Relaxed surfaces of Ca2Bi (I4/mmm)

Miller indices refer to the conventional cell with roughly a = 4.8 Å, c = 17.0 Å. A slab's termination, or an adsorbate's site, needn't be the most stable one. Unless it was free, the lattice is the bulk crystal's, which may come from another functional.

A (001) slab (4 Bi and 8 Ca atoms), relaxed in r2SCAN:
12
Lattice="4.8417 0 0 0 4.8417 0 0 0 29.3813" pbc="T T F"
Ca 0 0 7.63
Bi 2.421 2.421 8.071
Ca 2.421 0 10.44
Ca 0 2.421 10.44
Bi 2.421 2.421 12.763
Ca 0 0 13.403
Ca 2.421 2.421 15.978
Bi 0 0 16.618
Ca 2.421 0 18.941
Ca 0 2.421 18.941
Bi 0 0 21.311
Ca 2.421 2.421 21.751

A (112) slab (10 Bi and 20 Ca atoms), relaxed in r2SCAN:
30
Lattice="6.8472 0 0 0 9.1362 0 0 0 29.1594" pbc="T T F"
Bi 0 0.752 7.606
Ca 3.424 1.418 7.977
Ca 1.714 7.252 8.128
Ca 5.133 7.252 8.128
Ca 0 3.631 8.909
Bi 3.424 4.459 8.89
Bi 3.424 8.669 10.695
Ca 0 0.142 10.92
Ca 1.726 5.91 11.371
Ca 5.121 5.91 11.371
Ca 3.424 2.549 11.922
Bi 0 3.133 12.167
Bi 0 7.422 13.832
Ca 3.424 8.017 14.092
Ca 1.712 4.646 14.58
Ca 5.135 4.646 14.58
Ca 0 1.275 15.067
Bi 3.424 1.87 15.328
Bi 3.424 6.16 16.993
Ca 0 6.743 17.237
Ca 1.697 3.382 17.789
Ca 5.15 3.382 17.789
Ca 3.424 0.014 18.24
Bi 0 0.623 18.465
Bi 0 4.833 20.269
Ca 3.424 5.661 20.25
Ca 1.709 2.04 21.032
Ca 5.138 2.04 21.032
Ca 0 7.874 21.182
Bi 3.424 8.54 21.553

A (110) slab (10 Bi and 20 Ca atoms), relaxed in r2SCAN:
30
Lattice="6.8472 0 0 -3.4236 8.4705 0 0 0 32.138" pbc="T T F"
Ca 4.634 0 7.67
Bi 3.469 2.382 9.29
Bi 0.046 6.088 9.29
Ca -0.001 2.96 9.45
Ca 3.423 5.51 9.45
Ca 1.759 0 10.647
Ca 5.129 0 11.019
Bi 0.043 2.289 12.659
Ca 3.441 2.932 12.657
Ca 0.017 5.539 12.657
Bi 3.467 6.181 12.659
Ca 1.77 0 14.299
Ca 5.19 0 14.391
Bi 3.478 2.314 16.069
Ca 0.079 2.938 16.069
Ca 3.502 5.533 16.069
Bi 0.054 6.156 16.069
Ca 5.19 0 17.747
Ca 1.77 0 17.839
Bi 0.043 2.289 19.479
Ca 3.441 2.932 19.481
Ca 0.017 5.539 19.481
Bi 3.467 6.181 19.479
Ca 5.129 0 21.119
Ca 1.759 0 21.491
Ca -0.001 2.96 22.688
Ca 3.423 5.51 22.688
Bi 3.469 2.382 22.848
Bi 0.046 6.088 22.848
Ca 4.634 0 24.468

A (101) slab (12 Bi and 24 Ca atoms), relaxed in r2SCAN:
36
Lattice="4.8417 0 0 0 17.6194 0 0 0 28.9859" pbc="T T F"
Ca 2.421 17.461 7.31
Ca 0 2.749 8.703
Ca 2.421 11.781 8.928
Bi 0 5.78 9.321
Bi 2.421 14.778 9.287
Ca 2.421 7.845 9.464
Ca 0 16.839 9.784
Bi 0 10.298 10.278
Bi 2.421 1.48 10.442
Ca 2.421 4.634 11.363
Ca 0 13.494 11.467
Ca 0 7.452 12.042
Ca 2.421 16.293 12.192
Ca 2.421 10.259 12.927
Ca 0 1.473 12.999
Bi 0 4.581 13.877
Bi 2.421 13.364 13.919
Ca 2.421 6.809 14.447
Ca 0 15.628 14.539
Bi 2.421 0.237 15.109
Bi 0 9.074 15.067
Ca 2.421 3.345 15.987
Ca 0 12.179 16.059
Ca 0 6.145 16.794
Ca 2.421 14.985 16.944
Ca 2.421 8.944 17.519
Ca 0 0.185 17.623
Bi 0 3.338 18.544
Bi 2.421 12.14 18.708
Ca 2.421 5.599 19.202
Ca 0 14.592 19.522
Bi 0 7.66 19.699
Bi 2.421 16.658 19.664
Ca 0 10.656 20.058
Ca 2.421 2.069 20.283
Ca 0 4.976 21.676

A (213) slab (24 Bi and 48 Ca atoms), relaxed in r2SCAN:
72
Lattice="10.8263 0 0 -2.1653 18.1437 0 0 0 27.1505" pbc="T T F"
Ca -0.231 17.891 7.448
Ca 2.422 14.709 7.919
Ca 3.534 5.436 8.147
Bi 6.399 6.669 8.399
Bi 5.408 15.725 8.438
Ca 3.222 18.114 8.37
Ca 4.071 9.085 8.483
Bi 3.356 2.477 8.715
Bi 2.427 11.745 8.77
Ca 8.835 0.368 9.264
Ca 7.535 9.435 9.479
Ca 6.487 3.676 9.743
Ca 9.592 6.35 9.805
Ca 5.37 12.822 9.756
Ca 8.526 15.469 9.778
Ca 0.133 9.996 10.096
Bi 2.035 7.292 10.261
Bi 1.004 16.406 10.328
Ca 1.081 0.904 10.587
Bi 8.614 12.367 10.649
Bi 9.708 3.351 10.79
Ca 4.336 1.163 11.496
Ca 1.107 13.393 11.5
Ca 2.112 4.292 11.595
Ca 5.39 7.129 11.608
Ca 3.225 10.315 11.569
Ca 4.357 16.195 11.572
Bi 8.647 8.088 12.344
Bi 7.592 17.193 12.415
Ca 7.63 1.524 12.484
Ca 6.511 10.652 12.573
Bi 5.408 4.104 12.818
Bi 4.328 13.193 12.872
Ca -1.03 10.983 13.405
Ca 1.062 7.898 13.525
Ca 8.681 5.05 13.625
Ca 7.593 14.137 13.563
Ca -0.015 16.954 13.588
Ca -0.052 1.965 13.745
Bi 4.335 8.844 14.332
Bi 3.251 17.899 14.278
Ca 3.233 2.296 14.578
Ca 2.114 11.424 14.667
Bi -0.013 13.898 14.736
Bi 1.097 4.86 14.806
Ca 4.354 5.818 15.543
Ca 6.519 2.633 15.581
Ca 7.632 8.656 15.555
Ca 3.221 14.897 15.579
Ca 5.408 11.785 15.655
Ca 6.471 17.698 15.651
Bi 0.036 9.597 16.361
Bi 1.129 0.581 16.501
Ca 8.662 12.044 16.563
Bi 6.574 14.686 16.823
Bi 7.709 5.656 16.89
Ca 9.611 2.952 17.054
Ca 0.152 6.598 17.346
Ca 4.374 0.126 17.395
Ca 3.257 9.272 17.407
Ca -0.948 15.622 17.373
Ca 2.209 3.513 17.671
Ca 0.908 12.58 17.887
Bi 7.317 1.203 18.38
Bi 6.388 10.47 18.436
Ca 5.673 3.863 18.667
Bi 2.17 15.366 18.712
Bi 3.345 6.278 18.751
Ca 4.357 12.978 18.781
Ca 6.209 7.512 19.003
Ca 5.156 16.383 19.232
Ca 7.809 13.201 19.702

A (111) slab (14 Bi and 28 Ca atoms), relaxed in r2SCAN:
42
Lattice="6.8472 0 0 -3.4236 17.2835 0 0 0 26.7651" pbc="T T F"
Ca 4.698 0.278 7.672
Bi 3.457 11.131 8.089
Ca 0.004 11.82 8.342
Ca 3.398 14.198 8.837
Bi 0.046 14.914 8.775
Ca 1.727 8.626 8.987
Ca -1.695 8.649 9.18
Bi 3.468 2.315 9.703
Ca -0.014 2.898 9.962
Bi 0.025 6.053 10.362
Ca 3.476 5.341 10.534
Ca -1.697 16.998 10.485
Ca 1.684 16.902 10.961
Bi 0.027 10.521 11.356
Ca 3.453 11.179 11.455
Ca 0.013 13.724 11.962
Bi 3.451 14.364 12.122
Ca 1.746 7.97 12.434
Ca 5.203 7.934 12.667
Bi 0.033 1.574 12.952
Ca 3.437 2.173 13.101
Ca 0.013 4.773 13.665
Bi 3.457 5.372 13.813
Ca -1.644 16.296 14.098
Ca 1.746 16.26 14.331
Bi 3.451 9.866 14.643
Ca 0.013 10.506 14.803
Ca 3.453 13.051 15.31
Bi 0.027 13.709 15.409
Ca 1.684 7.328 15.804
Ca 0.052 1.606 16.231
Ca 5.15 7.232 16.28
Bi 3.448 0.893 16.404
Ca 3.409 4.049 16.803
Bi 0.044 4.631 17.062
Ca -1.695 15.581 17.585
Ca 1.727 15.604 17.778
Ca 3.398 10.032 17.928
Bi 0.046 9.316 17.991
Ca 0.004 12.41 18.423
Bi 3.457 13.099 18.676
Ca 1.275 6.669 19.093

A (312) slab (14 Bi and 28 Ca atoms), relaxed in r2SCAN:
42
Lattice="9.1362 0 0 4.0046 14.4252 0 0 0 24.7448" pbc="T T F"
Ca 8.971 0.415 7.625
Bi 9.961 3.512 7.611
Ca 5.949 7.62 7.732
Ca 8.034 11.157 8.016
Bi 10.928 12.278 8.223
Ca 3.544 4.634 8.484
Ca 4.447 10.659 9.004
Ca 7.293 3.415 9.146
Bi 6.186 13.471 9.191
Ca 9.393 6.376 9.294
Bi 3.186 7.626 9.702
Ca 5.126 0.081 9.801
Bi 7.453 9.037 10.409
Ca 1.429 2.133 10.609
Ca 12.49 13.381 10.8
Ca 5.936 6.145 10.883
Ca 10.435 10.242 11.051
Bi 4.485 3.15 11.185
Bi 8.693 4.723 11.997
Ca 6.704 12.068 12.098
Ca 7.212 1.753 12.372
Ca 4.646 8.966 12.372
Ca 2.588 5.863 12.647
Bi 9.735 13.208 12.747
Bi 0.803 0.356 13.56
Ca 7.993 7.689 13.694
Ca 5.938 4.55 13.945
Ca 3.356 11.787 13.861
Ca 3.859 1.373 14.136
Bi 10.976 8.894 14.336
Ca 9.298 3.425 14.944
Bi 6.106 10.305 15.043
Ca 9.035 11.556 15.451
Ca 7.131 0.091 15.599
Bi 3.106 4.46 15.554
Ca 4.845 7.272 15.741
Ca 5.748 13.297 16.261
Bi 7.501 5.653 16.522
Ca 10.394 6.774 16.728
Ca 3.344 10.311 17.013
Ca 5.452 3.091 17.12
Bi 8.467 14.419 17.134

A (213) slab (12 Bi and 24 Ca atoms), relaxed in r2SCAN with the first 15 atoms held:
36
Lattice="9.1362 0 0 1.2829 10.7501 0 0 0 27.1068" pbc="T T F"
Ca 7.212 0.23 11.51
Ca 5.123 9.202 11.466
Ca 1.448 2.008 11.553
Bi 0.859 5.349 12.337
Ca 7.212 3.501 12.521
Bi 4.429 1.652 12.705
Ca 3.84 4.993 13.488
Ca 7.212 6.772 13.532
Ca 1.448 8.55 13.575
Bi 8.712 1.141 14.359
Ca 7.212 10.043 14.542
Bi 4.429 8.194 14.726
Ca 2.557 0.785 15.51
Ca 5.929 2.563 15.553
Ca 9.301 4.342 15.597
Ca 4.121 10.733 8.053
Bi 1.975 2.98 8.326
Ca 8.485 0.957 8.431
Bi 6.999 10.302 8.726
Ca 8.523 4.421 9.43
Ca 4.953 2.664 9.666
Ca 2.693 6.081 9.758
Ca 8.403 7.829 10.202
Bi 2.14 9.448 10.211
Bi 5.74 5.815 10.633
Bi 8.713 7.725 16.35
Ca 6.037 5.792 16.599
Bi 3.162 4.058 16.759
Ca 8.148 0.149 17.418
Ca 2.613 7.453 17.356
Ca 5.842 8.981 17.765
Bi 7.378 3.353 18.399
Ca 4.582 1.703 18.696
Bi 3.218 10.564 18.653
Ca 1.26 2.899 19.157
Ca 4.809 5.116 19.711

A (323) slab (32 Bi and 64 Ca atoms), relaxed in r2SCAN:
96
Lattice="13.3131 0 0 0.2139 22.8336 0 0 0 25.4713" pbc="T T F"
Ca 11.538 0.917 7.442
Ca 1.319 17.334 7.769
Ca 1.461 21.334 7.788
Ca 1.112 5.99 7.907
Bi 4.027 4.622 8.177
Ca 1.181 10.029 8.182
Bi 4.29 16.011 8.154
Bi 12.605 15.152 8.34
Bi 12.374 3.738 8.396
Ca 3.951 7.881 8.708
Ca 4.14 19.255 8.671
Ca 1.967 2.325 9.041
Ca 6.073 2.042 9.064
Ca 6.19 13.311 9.146
Ca 2.137 13.79 9.1
Bi 9.13 0.462 9.393
Ca 6.701 5.732 9.398
Bi 9.126 11.851 9.405
Ca 6.849 17.173 9.493
Bi 4.277 22.466 9.521
Bi 4.087 11.019 9.641
Ca 9.776 15.067 9.792
Ca 9.525 3.689 9.863
Ca 12.086 12.812 10.325
Ca 11.584 20.751 10.265
Ca 7.378 20.998 10.338
Ca 11.326 9.332 10.352
Ca 7.186 9.587 10.388
Bi 1.381 19.128 10.581
Bi 1.204 7.693 10.712
Ca 12 1.597 10.805
Bi 9.561 18.341 10.837
Bi 9.413 6.873 10.925
Ca 12.772 16.608 11.285
Ca 1.543 22.271 11.337
Ca 3.683 16.54 11.446
Ca 3.506 5.128 11.469
Ca 12.546 5.281 11.454
Ca 1.383 10.911 11.624
Bi 6.602 3.486 11.911
Bi 6.763 14.951 11.856
Ca 4.154 20.258 12.104
Ca 3.977 8.799 12.194
Bi 1.483 2.701 12.273
Bi 1.659 14.107 12.284
Ca 8.944 12.414 12.637
Ca 8.821 0.99 12.723
Ca 4.492 1.063 12.749
Ca 6.681 6.706 12.721
Ca 4.583 12.473 12.835
Ca 6.846 18.181 12.75
Bi 11.868 10.78 13.187
Bi 12.044 22.186 13.199
Ca 9.55 16.088 13.278
Ca 9.373 4.629 13.368
Bi 6.764 9.936 13.615
Bi 6.925 21.401 13.56
Ca 12.144 13.976 13.847
Ca 9.844 8.347 14.025
Ca 0.982 19.606 14.017
Ca 10.021 19.759 14.003
Ca 11.984 2.616 14.135
Ca 0.755 8.279 14.186
Bi 4.114 18.013 14.547
Bi 3.966 6.546 14.635
Ca 1.314 0.457 14.666
Bi 12.323 17.194 14.759
Bi 12.146 5.759 14.89
Ca 6.149 3.889 15.133
Ca 1.441 12.075 15.146
Ca 6.341 15.3 15.083
Ca 2.201 15.555 15.119
Ca 1.943 4.136 15.206
Ca 4.002 21.198 15.609
Ca 3.751 9.82 15.68
Bi 9.44 13.868 15.831
Bi 9.25 2.421 15.95
Ca 6.678 7.714 15.978
Bi 4.183 1.591 16.078
Bi 4.401 13.036 16.066
Ca 6.826 19.154 16.074
Ca 7.337 11.576 16.326
Ca 7.24 0.011 16.407
Ca 11.39 11.097 16.372
Ca 11.56 22.561 16.43
Ca 9.387 5.632 16.8
Ca 9.576 17.006 16.764
Bi 0.922 9.735 17.132
Bi 1.153 21.149 17.076
Bi 9.237 8.876 17.317
Ca 12.346 14.858 17.289
Bi 9.5 20.265 17.295
Ca 12.415 18.897 17.565
Ca 12.066 3.553 17.683
Ca 12.208 7.553 17.702
Ca 1.775 1.136 18.03

A (101) slab (6 Bi and 12 Ca atoms), relaxed in r2SCAN with the first 6 atoms held:
18
Lattice="4.8417 0 0 -2.4208 8.8097 0 0 0 28.1765" pbc="T T F"
Ca 0 7.479 12.165
Ca 0 1.502 12.975
Bi 0 4.593 13.858
Ca 2.421 6.814 14.493
Bi 2.421 0.225 15.128
Ca 2.421 3.317 16.011
Ca 0 8.633 7.301
Ca 0 2.789 8.693
Bi 0 5.909 9.249
Ca 2.421 8.006 9.753
Bi 2.421 1.521 10.421
Ca 2.421 4.672 11.37
Ca 0 6.114 16.876
Ca 0 0.098 17.578
Bi 0 3.305 18.649
Ca 2.421 5.657 19.432
Bi 0 7.696 19.644
Ca 2.421 1.842 20.049

A (314) slab (16 Bi and 32 Ca atoms), relaxed in r2SCAN with the first 23 atoms held:
48
Lattice="9.1362 0 0 2.5658 15.0942 0 0 0 27.6975" pbc="T T F"
Bi 5.712 5.241 11.483
Ca 8.495 7.098 11.548
Ca 9.778 14.645 11.548
Bi 2.142 8.954 11.614
Ca 1.448 1.307 11.83
Ca 5.123 8.447 12.707
Bi 4.429 0.8 12.923
Ca 7.212 2.657 12.988
Ca 8.495 10.204 12.988
Bi 0.859 4.513 13.054
Ca 2.731 11.96 13.27
Ca 3.84 4.006 14.147
Ca 7.212 5.763 14.428
Bi 5.712 11.453 14.363
Ca 8.495 13.31 14.428
Bi 8.712 0.072 14.493
Ca 1.448 7.519 14.709
Ca 5.123 14.66 15.586
Bi 4.429 7.012 15.802
Ca 5.929 1.322 15.868
Ca 7.212 8.869 15.868
Bi 9.995 10.725 15.933
Ca 9.301 3.078 16.149
Ca 5.427 14.856 8.124
Ca 8.468 0.701 8.58
Bi 8.308 14.281 8.704
Bi 1.98 2.702 8.774
Ca 4.137 10.297 9.585
Ca 9.591 11.5 9.856
Ca 8.498 3.994 10.014
Ca 4.968 2.21 10.052
Bi 3.385 13.331 10.066
Bi 7.007 9.699 10.203
Ca 2.711 5.619 10.619
Ca 6.467 12.865 11.33
Ca 3.894 10.378 16.901
Bi 3.173 2.59 17.235
Bi 8.725 6.259 17.293
Ca 6.064 4.417 17.371
Ca 10.706 13.765 17.395
Ca 7.123 11.82 17.509
Ca 2.598 5.664 18.074
Bi 4.491 13.293 18.578
Bi 7.354 1.734 18.821
Ca 4.573 0.046 18.893
Ca 6.123 7.59 18.892
Ca 1.248 1.178 19.517
Ca 4.765 3.285 20.375
